Relaxed surfaces of GeS2 (Fdd2)

Miller indices refer to the conventional cell with roughly a = 11.7 Å, b = 22.7 Å, c = 7.3 Å. A slab's termination, or an adsorbate's site, needn't be the most stable one. Unless it was free, the lattice is the bulk crystal's, which may come from another functional.

A (331) slab (24 Ge and 48 S atoms), relaxed in r2SCAN+rVV10 with the first 32 atoms held:
72
Lattice="12.7049 0 0 -2.7219 11.5705 0 0 0 28.5648" pbc="T T F"
S 11.273 3.822 11.67
Ge 2.063 1.177 11.853
S 4.074 2.086 12.05
S -0.483 10.543 12.085
S 3.187 9.929 12.307
S 1.878 5.021 12.391
Ge 9.983 5.463 12.453
S 5.383 5.251 12.846
S -1.511 7.255 12.997
Ge 0.198 3.77 13.17
Ge 3.631 3.926 13.229
Ge 5.199 9.548 13.155
Ge 7.063 3.881 13.39
S 0.743 1.652 13.574
S 6.05 11.513 13.792
S 8.693 5.118 14.239
S 5.023 8.052 14.791
S 8.552 9.244 14.772
S 6.518 2.298 14.854
Ge -0.659 6.6 14.956
S -0.483 4.395 15.187
S 1.352 7.508 15.153
S 3.187 3.781 15.41
S -0.844 10.443 15.493
Ge 7.261 10.886 15.556
S 2.661 10.673 15.949
S 11.194 1.107 16.1
Ge 5.199 3.4 16.258
Ge 10.181 9.192 16.273
Ge 0.909 9.349 16.332
Ge 4.341 9.303 16.492
S 10.726 7.074 16.676
Ge 6.856 10.727 7.352
S 11.209 0.718 7.84
S 7.665 8.821 8.461
S -1.501 9.97 8.622
S 2.976 8.203 9.132
Ge 12.588 0.021 9.417
S 1.874 11.469 9.388
S 5.45 11.235 9.681
S 1.176 1.791 9.904
Ge 0.234 10.072 10.005
Ge 3.524 10.138 10.131
S 1.198 8.015 10.161
Ge 7.03 4.679 10.318
Ge 7.156 9.797 10.333
S 8.775 6.105 10.701
S 8.728 11.032 11.262
S 7.668 2.821 11.578
S 6.453 8.313 11.803
S 6.085 5.345 16.936
S 6.024 10.445 17.365
S 1.307 1.563 17.928
Ge 12.081 0.478 18.033
S 4.909 1.982 17.956
S 3.289 7.923 17.992
S 8.455 2.892 18.072
S 9.603 9.857 18.312
S 1.52 8.848 18.483
S -1 4.346 18.72
S 2.574 4.741 18.734
Ge 7.3 4.705 18.718
Ge 0.94 3.311 19.248
S 8.59 6.421 19.227
Ge 10.095 2.914 19.549
Ge 4.183 3.404 19.521
S 10.899 0.88 19.873
S 5.905 4.438 20.456
Ge 10.356 5.857 20.61
S 3.204 2.036 21.05
S 1.355 2.878 21.399
S 9.622 3.795 21.473

A (111) slab (18 Ge and 36 S atoms), relaxed in r2SCAN+rVV10 with the first 24 atoms held:
54
Lattice="6.8145 0 0 -1.7398 11.6474 0 0 0 30.8903" pbc="T T F"
S 0.549 0.572 11.658
S 3.956 0.718 11.696
S 5.81 3.914 12.194
S 1.758 6.343 12.448
S 5.017 7.382 12.696
Ge -0.284 5.794 13.12
S 4.007 10.465 14.121
Ge 5.196 8.625 14.539
S 2.339 1.029 14.704
S 0.56 9.084 14.674
S 3.349 4.413 14.986
S 0.091 5.439 15.283
S 5.707 1.957 15.867
Ge 3.529 2.423 15.976
Ge 0.569 10.858 16.002
Ge 4.863 5.585 16.137
Ge 3.977 11.407 16.147
S 4.142 7.677 16.26
S 2.289 10.703 17.404
S -1.119 10.849 17.443
S 2.475 2.398 17.94
S 5.238 4.827 18.194
S 1.682 5.866 18.442
Ge 3.195 4.278 18.866
S 1.173 8.813 7.074
Ge 1.868 6.639 7.444
S 2.303 0.391 8.375
Ge 1.607 10.099 8.814
S 5.755 2.503 8.921
S 3.818 10.501 8.967
S -0.172 5.988 9.286
S 3.235 6.964 9.32
Ge 5.64 0.676 10.237
S 2.243 3.507 10.197
Ge 0.06 3.929 10.224
Ge 2.24 1.289 10.401
Ge 1.399 7.199 10.455
S 0.649 9.258 10.655
S 0.56 8.854 19.868
S 0.054 2.831 20.308
Ge 1.793 7.058 20.317
S 3.958 7.576 20.521
S 3.868 11.196 20.482
S 3.49 3.905 21.045
S 2.354 0.372 21.26
Ge 0.217 0.931 21.474
Ge 1.359 3.96 21.71
Ge 3.92 9.386 21.796
Ge 0.537 9.886 21.841
S 0.731 6.062 22.008
S -1.165 9.37 23.183
S 2.209 9.368 23.213
S 6.526 1.633 23.539
S 1.334 2.89 23.703
